Relaxed structures: amorphous Sb56Si13S31

A learned potential made each cell by melting and quenching, and DFT then relaxed it at 0 K.

A cell of the glass, with its volume free (31 S, 56 Sb and 13 Si atoms), relaxed in r2SCAN+rVV10:
100
Lattice="14.5637 0 0 0 14.5637 0 0 0 14.5637" pbc="T T T"
S 0.447 8.63 0.089
Sb 5.217 11.134 0.248
Sb 11.041 9.088 0.274
Sb 8.105 10.939 0.288
Sb 12.383 11.716 0.535
Sb 12.871 6.914 0.831
Sb 4.667 8.294 0.848
Sb 9.004 13.613 0.955
Sb 8.38 2.636 1.313
Sb 10.406 5.249 1.325
Sb 1.946 10.97 1.289
Sb 6.455 0.325 1.611
Sb 3.389 2.084 1.737
Sb 12.172 0.811 1.78
Sb 13.374 3.472 1.928
Sb 4.884 4.536 2.02
Sb 7.069 7.737 2.27
Sb 4.115 12.618 2.459
Sb 1.641 5.94 2.69
Sb 14.084 11.282 2.827
Sb 2.826 8.741 2.964
Sb 10.975 9.255 3.129
Sb 8.279 10.235 3.061
Sb 14.44 14.16 3.129
Sb 1.169 2.965 3.497
Sb 6.949 3.384 3.693
Sb 9.683 13.243 3.779
Sb 10.397 1.518 3.914
Sb 10.326 6.5 3.888
Sb 14.151 6.939 4.406
Sb 6.972 14 4.434
Sb 5.648 11.339 4.546
Sb 12.649 4.444 4.594
Sb 7.531 6.086 4.565
Sb 3.384 5.371 4.898
Sb 4.604 8.042 5.173
S 3.947 1.302 5.399
Sb 2.444 13.906 5.385
Sb 13.165 13.389 5.644
S 8.33 8.974 6.017
Sb 1.521 10.434 6.04
Sb 14.488 2.809 6.131
Sb 11.994 1.32 6.306
S 11.901 8.816 6.349
Sb 1.136 6.018 6.656
Sb 3.93 11.925 6.818
Sb 5.59 0.502 7.018
Si 9.972 9.557 7.063
S 10.231 11.716 7.111
S 6.693 2.693 7.271
Sb 2.785 8.284 7.398
Sb 0.57 14.287 7.562
S 11.224 5.728 7.737
Si 11.808 7.773 8.188
S 4.113 5.049 8.375
Sb 1.118 11.639 8.627
Si 5.262 3.262 8.735
S 7.244 11.303 8.748
S 8.998 14.403 8.656
Si 9.126 12.283 8.813
S 3.885 1.711 8.985
S 6.596 7.376 8.982
S 10.202 8.806 9.108
S 13.699 7.639 9.154
S 13.295 11.193 9.198
S 9.84 3.27 9.695
Si 11.239 4.869 9.674
Si 5.44 5.821 9.853
S 13.163 4.171 10.32
Si 13.738 9.452 10.306
S 6.403 4.006 10.403
S 4.649 10.177 10.362
Si 10.01 14.231 10.542
S 11.918 0.623 10.613
Si 5.827 8.423 10.679
S 10.109 12.125 10.725
Sb 5.38 14.404 10.671
Si 6.579 11.045 10.786
Sb 1.203 1.134 11.099
Sb 2.74 13.244 11.187
S 10.765 6.174 11.302
S 1.085 9.469 11.278
Si 10.62 2.16 11.366
S 4.682 6.856 11.569
S 7.453 9.32 11.73
S 9.004 0.889 11.992
Sb 3.147 3.058 12.024
S 12.496 9.189 12.02
Si 12.281 4.905 12.139
S 6.694 12.679 12.062
Si 14.356 9.706 12.991
S 11.331 3.201 13.091
Sb 4.943 1.196 13.25
S 13.734 5.846 13.278
S 14.171 11.809 13.38
Sb 0.457 0.598 13.864
Sb 2.979 13.738 14.031
Sb 6.552 4.217 14.248
Sb 1.507 3.2 14.44
Sb 8.29 6.643 14.506

A cell of the glass, with its volume free (31 S, 56 Sb and 13 Si atoms), relaxed in r2SCAN+rVV10:
100
Lattice="14.3188 0 0 0 14.3188 0 0 0 14.3188" pbc="T T T"
Sb 3.02 8.935 0.04
Sb 11.719 6.187 0.213
S 8.953 8.818 0.438
Sb 3.557 5.017 0.529
Sb 0.116 8.77 0.456
S 0.583 5.247 0.569
S 4.922 0.377 1.171
Si 6.854 5.702 1.178
Sb 2.423 0.405 1.323
S 5.785 3.936 1.364
S 5.815 11.368 1.45
Si 9.774 7.22 1.628
S 5.862 7.548 1.608
S 8.744 13.095 1.654
S 11.379 10.888 1.812
S 14.054 2.03 2.056
Si 13.95 4.205 2.084
S 11.89 4.695 2.163
S 9.228 2.192 2.322
S 8.582 5.597 2.424
Si 4.929 13.035 2.481
Si 7.388 11.892 2.774
Si 9.649 0.223 2.953
S 11.759 14.209 2.985
S 2.922 2.092 3.128
Sb 0.066 7.531 3.113
S 3.001 12.824 3.234
Sb 2.891 9.948 3.378
Si 10.258 10.042 3.413
Si 12.099 12.149 3.389
S 10.685 7.956 3.49
S 8.126 10.058 3.549
S 14.208 12.35 3.534
S 2.445 7.483 3.744
Si 0.935 2.381 3.795
S 0.415 4.409 4.11
S 6.291 13.084 4.155
Si 0.744 10.73 4.723
Sb 5.853 2.476 4.837
S 8.947 0.19 4.942
Sb 3.98 4.651 4.899
S 13.661 9.155 4.875
S 11.002 11.274 5.006
S 11.771 2.761 5.156
S 0.718 1.213 5.565
Sb 4.651 10.105 5.696
Sb 5.908 6.665 5.873
Si 10.434 1.302 6.016
Sb 7.742 4.342 6.103
Si 13.146 1.732 6.461
Sb 1.179 6.99 6.539
Sb 10.222 5.834 6.62
Sb 3.646 12.69 6.635
S 11.956 14.287 6.756
Sb 7.863 10.774 7.096
Sb 1.104 11.424 7.236
S 9.217 2.21 7.425
Sb 8.372 7.878 7.422
Sb 5.043 1.789 7.483
Sb 2.706 4.732 7.52
Sb 2.795 9.127 7.676
Sb 7.038 14.104 8.057
S 13.606 2.663 8.31
Sb 11.195 9.157 8.5
Sb 4.905 6.33 8.577
Sb 6.493 3.943 8.78
Sb 10 11.807 8.795
Sb 13.864 7.761 8.882
Sb 9.723 4.91 9.322
Sb 6.147 10.11 9.334
Sb 4.855 12.675 9.3
Sb 2.282 1.667 9.845
Sb 11.567 1.945 9.768
Sb 8.195 7.251 10.245
Sb 12.52 13.528 10.186
Sb 8.39 0.857 10.382
Sb 12.276 5.878 10.381
Sb 1.972 11.802 10.899
Sb 8.435 10.748 10.997
Sb 10.788 8.27 11.19
Sb 1.528 4.084 11.384
Sb 6.597 2.867 11.514
Sb 13.772 10.531 11.529
Sb 3.218 8.215 11.554
Sb 0.687 14.308 11.636
Sb 0.395 7.766 11.692
Sb 4.366 1.065 11.847
Sb 4.058 5.451 11.921
Sb 12.672 2.901 12.241
Sb 8.091 13.217 12.428
Sb 10.995 12.797 12.585
Sb 10.247 4.344 12.835
S 6.087 9.409 12.87
S 7.356 6.107 13.454
Sb 2.649 2.607 13.599
Sb 2.782 11.761 13.687
Sb 11.834 0.796 14.033
Sb 9.219 1.933 14.16
Si 6.984 8.118 14.155
Sb 14.261 11.579 14.207

A cell of the glass, with its volume free (31 S, 56 Sb and 13 Si atoms), relaxed in r2SCAN+rVV10:
100
Lattice="14.5235 0 0 0 14.5235 0 0 0 14.5235" pbc="T T T"
S 11.93 0.79 0.059
S 5.876 0.455 0.275
S 3.47 4.294 0.294
Si 7.846 10.826 0.38
S 5.734 11.203 0.381
Sb 0.446 9.818 0.493
Si 10.182 1.916 0.581
S 6.772 3.977 0.585
Si 5.169 5.494 0.769
Sb 12.31 10.916 0.754
S 8.471 12.753 1.064
Si 6.364 13.099 1.171
S 10.672 3.855 1.323
S 0.268 13.519 1.337
Sb 0.413 6.66 1.455
S 8.645 9.245 1.574
S 2.829 1.162 1.66
Si 4.886 0.764 2.158
S 9.055 1.211 2.248
Sb 0.159 4.103 2.632
Si 6.513 3.948 2.667
Si 1.412 0.01 2.797
Sb 11.702 7.317 2.91
S 5.243 5.606 2.961
Sb 2.436 7.953 3.022
S 5.358 13.39 3.037
Si 9.734 3.051 3.078
Sb 0.891 10.339 3.241
S 5.76 2.124 3.548
Sb 12.516 9.94 3.531
S 14.358 1.019 3.836
S 8.245 4.339 3.875
S 2.282 13.535 4.462
S 11.235 2.789 4.557
Sb 13.492 5.796 4.6
Sb 2.319 3.495 4.678
Sb 8.292 11.167 4.694
Sb 6.553 8.86 4.771
Sb 9.902 7.515 5.246
Sb 4.595 10.89 5.369
Si 0.425 14.176 5.435
Sb 1.114 7.498 5.511
S 9.153 0.12 5.63
S 13.663 12.563 5.716
Si 10.255 1.838 6.249
Sb 3.304 5.771 6.175
Sb 10.522 10.114 6.281
Sb 0.198 3.473 6.632
Sb 6.803 0.292 6.667
Sb 3.588 1.463 6.85
Sb 11.622 5.964 6.925
S 9.034 3.384 7.047
Sb 6.756 11.905 6.998
Sb 11.478 13.229 7.171
Sb 7.407 7.628 7.289
Sb 3.017 9.518 7.307
S 11.897 1.216 7.436
Sb 0.899 0.896 7.672
Sb 13.081 8.315 7.847
Sb 2.106 4.559 8.518
Sb 8.918 9.689 8.626
Sb 1.915 11.868 8.551
Sb 6.196 4.601 8.948
Sb 5.156 8.62 8.944
S 9.524 13.385 9.015
Sb 4.749 2.172 9.335
S 12.712 12.644 9.344
Sb 8.612 3.081 9.469
Sb 14.494 6.35 9.536
Sb 4.47 12.82 9.45
Sb 7.156 0.527 9.556
Sb 10.261 6.203 9.663
Sb 12.497 4.33 10.115
Sb 11.429 8.746 10.191
Si 11.1 13.58 10.368
Sb 1.056 10.124 10.692
Sb 3.699 6.946 10.837
Sb 1.073 14.139 10.783
S 11.685 1.071 10.931
Sb 5.6 10.638 10.9
Sb 0.907 2.507 11.169
Sb 8.104 7.243 11.406
Sb 5.947 5.386 11.769
Sb 3.676 2.32 11.956
Sb 3.634 13.93 12.011
Sb 13.865 7.5 12.068
Sb 3.373 9.439 12.311
S 10.502 12.96 12.338
Sb 14.384 12.147 12.451
Si 10.827 0.494 12.781
Sb 12.443 5.112 12.877
S 8.594 10.21 13.011
S 9.125 1.715 13.26
Sb 1.86 5.796 13.607
S 9.101 6.716 13.604
Sb 0.162 3.467 13.787
Si 9.53 8.692 14.208
S 11.647 8.791 14.192
S 5.363 7.266 14.33
Sb 1.893 12.223 14.468

A cell of the glass, with its volume free (31 S, 56 Sb and 13 Si atoms), relaxed in r2SCAN+rVV10:
100
Lattice="14.3244 0 0 0 14.3244 0 0 0 14.3244" pbc="T T T"
Sb 6.921 4.51 0.234
Sb 14.203 6.108 0.735
Si 1.714 13.089 0.905
S 0.082 9.383 0.993
S 9.276 10.684 1.133
Sb 9.573 3.761 1.252
S 0.742 0.564 1.567
S 3.264 2.912 1.585
S 6.103 1.074 1.874
S 3.554 8.455 1.85
Sb 10.437 6.379 2.097
Si 1.802 9.641 2.204
S 6.229 11.935 2.284
S 9.193 14.05 2.268
S 2.352 11.694 2.438
S 5.788 5.356 2.476
Si 9.939 12.057 2.624
S 12.062 12.08 2.606
Si 7.757 10.408 2.664
Si 2.178 1.517 2.803
Si 7.149 13.779 2.824
S 6.979 8.573 2.95
Sb 12.808 5.016 3.029
Si 4.117 4.234 3.069
S 12.12 1.291 3.251
S 2.428 5.48 3.592
Si 3.044 7.54 3.72
S 3.363 0.036 3.77
Si 5.178 1.139 3.814
Sb 8.125 3.429 3.765
S 1.337 8.794 4.12
S 1.038 2.543 4.29
Sb 11.9 8.859 4.258
S 8.905 11.256 4.311
Si 13.802 1.142 4.578
Si 12.545 12.431 4.677
S 4.703 3.008 4.768
S 0.106 13.432 4.807
Sb 8.818 5.959 4.943
S 6.596 14.272 4.867
Si 11.184 1.13 5.162
S 4.38 7.434 5.337
Sb 13.278 6.636 5.388
S 9.37 2.058 5.55
Sb 5.523 9.618 5.599
S 12.979 10.622 5.684
S 10.914 13.38 5.692
Sb 11.153 4.876 6.293
S 12.851 1.817 6.352
Sb 9.917 8.581 6.485
Sb 6.698 5.535 6.989
Sb 3.335 10.673 7.248
Sb 1.345 4.585 7.736
Sb 7.171 8.376 7.657
Sb 4.555 13.157 7.973
Sb 2.027 0.158 8.112
Sb 0.228 8.542 8.083
Sb 6.649 1.398 8.339
Sb 7.757 11.524 8.386
Sb 10.331 6.564 8.453
Sb 3.343 2.726 8.624
Sb 8.28 3.881 8.723
Sb 10.414 10.394 8.678
Sb 9.082 14.166 8.795
Sb 12.408 12.52 8.995
Sb 11.039 2.359 9.129
Sb 2.369 6.92 9.192
Sb 13.385 4.455 9.436
S 13.265 0.966 9.527
Sb 0.559 10.855 9.823
Sb 12.719 7.252 9.914
Sb 3.579 9.806 9.972
Sb 4.951 5.414 10.572
Sb 6.09 8.239 10.596
Sb 4.748 12.447 10.843
Sb 2.035 14.013 10.994
Sb 6.111 1.073 11.136
Sb 7.535 10.989 11.184
Sb 3.377 2.231 11.441
Sb 7.273 3.929 11.416
Sb 10.14 9.39 11.359
Sb 8.727 6.733 11.558
Sb 8.952 13.895 11.629
Sb 0.683 3.907 11.716
Sb 11.567 12.526 11.73
Sb 10.377 2.189 11.881
S 13.864 9.795 11.919
Sb 13.12 0.701 11.952
Sb 1.4 6.706 11.974
Sb 11.348 5.39 12.286
S 2.683 10.091 13.135
Sb 3.932 5.915 13.189
Sb 5.425 8.399 13.402
Si 0.66 10.501 13.554
Sb 4.574 11.593 13.751
Sb 13.148 3.691 13.912
S 0.101 12.49 13.984
Sb 11.837 7.508 14.121
S 3.371 13.772 14.142
Sb 7.894 7.201 14.27

A cell of the glass, with its volume free (31 S, 56 Sb and 13 Si atoms), relaxed in r2SCAN+rVV10:
100
Lattice="14.3453 0 0 0 14.3453 0 0 0 14.3453" pbc="T T T"
S 10.787 13.656 0.118
S 11.299 10.342 0.25
Sb 2.946 12.68 0.378
S 3.82 4.26 0.617
Sb 0.266 5.229 0.601
Si 5.41 2.993 1.321
Sb 13.167 2.819 1.471
S 7.796 0.275 1.574
Sb 0.867 0.808 1.555
S 8.755 8.953 1.694
S 12.712 6.339 1.765
S 5.317 7.085 1.864
Si 9.751 13.825 1.96
S 7.12 4.007 2.14
Si 3.701 5.71 2.202
Si 10.403 10.258 2.192
S 1.754 6.435 2.28
S 4.621 1.461 2.547
S 0.564 9.554 2.502
S 12.862 12.405 2.472
S 9.347 11.987 3.012
S 10.779 0.844 3.214
Si 6.228 5.65 3.202
Sb 2.421 2.446 3.278
Si 13.358 10.637 3.461
S 3.09 11.811 3.632
Si 12.917 5.614 3.743
S 11.612 9.38 3.678
S 13.537 3.564 3.837
S 4.406 4.98 4.106
Si 1.726 10.345 4.153
Sb 4.957 9.619 4.36
S 7.711 6.366 4.472
Sb 12.493 13.952 4.588
S 11.033 5.949 4.688
Sb 6.358 13.337 4.869
Sb 1.87 0.23 5.073
S 14.165 6.721 5.092
S 2.767 8.746 5.117
S 14.342 11 5.328
Sb 10.605 12.076 5.928
Sb 6.274 7.613 6.112
Sb 4.639 0.917 6.167
Si 12.334 6.701 6.235
Sb 8.161 9.791 6.317
Sb 8.689 14.223 6.437
Sb 11.774 2.02 6.46
Sb 5.666 11.224 6.635
Sb 0.352 2.094 6.738
Sb 6.596 3.326 6.987
S 11.812 8.541 7.093
Sb 2.704 3.999 7.408
Sb 9.418 4.453 7.543
Sb 2.302 12.561 7.77
Sb 12.514 4.859 8.062
S 11.817 12.116 8.209
Sb 14.101 9.063 8.368
Sb 5.095 5.396 8.489
Sb 0.913 6.249 8.621
Sb 4.491 14.063 8.745
Sb 3.418 7.939 8.898
Sb 0.635 0.416 9.009
Sb 7.972 13.106 8.984
Sb 8.533 6.743 9.129
Sb 8.732 10.063 9.112
Sb 11.272 1.25 9.168
Sb 6.824 1.918 9.435
Si 10.492 13.142 9.517
Sb 2.907 2.124 9.586
Sb 11.333 6.693 10.033
Sb 6.14 9.2 10.04
Sb 2.133 10.684 9.98
Sb 9.352 3.153 10.092
Sb 13.375 2.494 10.558
Sb 12.627 9.223 10.753
Sb 4.988 4.134 11.073
Sb 4.706 11.426 11.27
Sb 1.051 5.462 11.379
Sb 3.622 6.84 11.542
S 10.908 12.393 11.516
Sb 0.103 12.755 11.502
Sb 7.583 5.415 11.554
Sb 2.695 13.929 12.082
Sb 11.759 4.878 12.215
S 8.069 0.11 12.336
Sb 6.717 7.989 12.566
S 9.303 8.247 12.596
Sb 1.74 9.417 12.718
Sb 13.293 0.833 12.798
Sb 13.825 7.458 12.755
Si 9.426 12.95 12.978
Sb 1.545 1.939 13.34
S 8.092 11.377 13.55
S 6.053 2.185 13.773
Sb 9.366 5.191 13.835
S 9.677 2.679 13.944
Sb 4.269 10.241 13.887
Si 8.009 1.389 14.098
Si 9.332 9.688 14.111
Sb 0.362 11.498 14.12

A cell of the glass, with its volume free (31 S, 56 Sb and 13 Si atoms), relaxed in r2SCAN+rVV10:
100
Lattice="14.5726 0 0 0 14.5726 0 0 0 14.5726" pbc="T T T"
Sb 13.133 3.821 0
Sb 0.728 9.734 0.199
S 6.336 1.544 0.648
S 11.048 11.173 0.815
Sb 11.402 7.234 0.974
Sb 4.291 8.481 1.095
Sb 4.299 12.455 1.303
S 9.838 1.715 1.565
S 7.962 13.365 1.634
Sb 13.931 6.041 1.698
S 14.182 12.666 1.743
Si 7.885 0.881 1.934
Sb 6.152 10.449 2.144
Si 12.36 11.704 2.359
S 14.002 1.439 2.679
S 6.174 4.705 2.672
Sb 1.831 8.676 2.656
S 2.784 4.285 2.949
Si 13.46 14.038 3.22
S 9.581 4.666 3.432
S 11.478 13.339 3.431
Si 9.522 2.507 3.515
S 13.062 10.064 3.53
S 2.775 0.792 3.578
S 7.649 7.569 3.858
Sb 2.472 11.203 3.908
S 7.646 1.586 3.951
Si 4.54 4.87 4.02
Si 7.681 5.445 4.016
S 9.569 10.522 4.009
Si 0.781 1.056 4.305
Si 2.857 2.747 4.432
S 11.001 7.47 4.602
Si 11.339 9.564 4.691
S 11.087 1.867 4.774
Sb 5.055 10.365 4.784
S 4.119 6.768 4.851
S 14.432 13.922 5.137
S 12.949 4.736 5.182
Sb 5.54 13.111 5.353
S 4.586 3.286 5.491
S 1.088 2.669 5.633
Si 12.57 6.687 5.801
S 14.297 7.943 5.801
Sb 6.261 7.476 5.914
S 7.262 5.102 6.056
Si 9.551 11.112 6.081
S 9.402 13.193 6.352
Sb 11.047 3.64 6.484
Sb 1.515 11.197 6.628
S 11.467 10.348 6.663
S 7.927 10.264 7.14
Sb 3.305 13.413 7.188
Sb 7.293 12.676 7.622
S 12.1 6.775 7.914
Si 14.032 7.668 7.915
Sb 3.421 9.486 7.91
Sb 8.956 1.658 7.984
Sb 12.918 2.102 8.134
Sb 6.092 1.38 8.347
S 1.115 6.573 8.65
S 14.176 9.405 9.116
Sb 2.363 2.027 9.185
Sb 0.597 14.339 9.326
Sb 6.124 4.282 9.362
Sb 4.421 11.853 9.366
Si 1.577 8.541 9.485
Sb 10.958 0.424 9.633
Sb 12.128 12.355 9.608
Sb 8.987 3.964 9.74
Sb 12.809 3.918 10.309
Sb 9.482 11.446 10.371
Sb 7.928 7.094 10.524
Sb 5.448 8.476 10.676
Sb 6.067 14.385 10.654
Sb 1.052 4.008 10.907
Sb 1.98 12.237 10.858
Sb 3.624 6.206 11.392
Sb 3.93 1.427 11.469
S 2.045 8.577 11.495
Sb 10.059 8.885 11.58
Sb 14.526 0.444 12.06
Sb 11.413 1.821 12.079
Sb 5.486 3.911 12.087
Sb 8.47 2.542 12.186
Sb 13.234 12.416 12.246
Sb 9.034 13.461 12.335
Sb 6.379 10.509 12.468
Sb 11.57 5.799 13.034
Sb 2.528 14.046 13.021
Sb 7.271 6.545 13.267
Sb 1.281 3.28 13.673
Sb 3.765 10.598 13.748
Sb 0.388 7.069 13.77
Sb 11.358 13.896 13.797
Sb 8.443 9.138 13.973
Sb 9.199 4.605 14.117
Sb 12.413 9.516 14.107
Sb 2.892 5.772 14.154
Sb 6.353 13.771 14.3
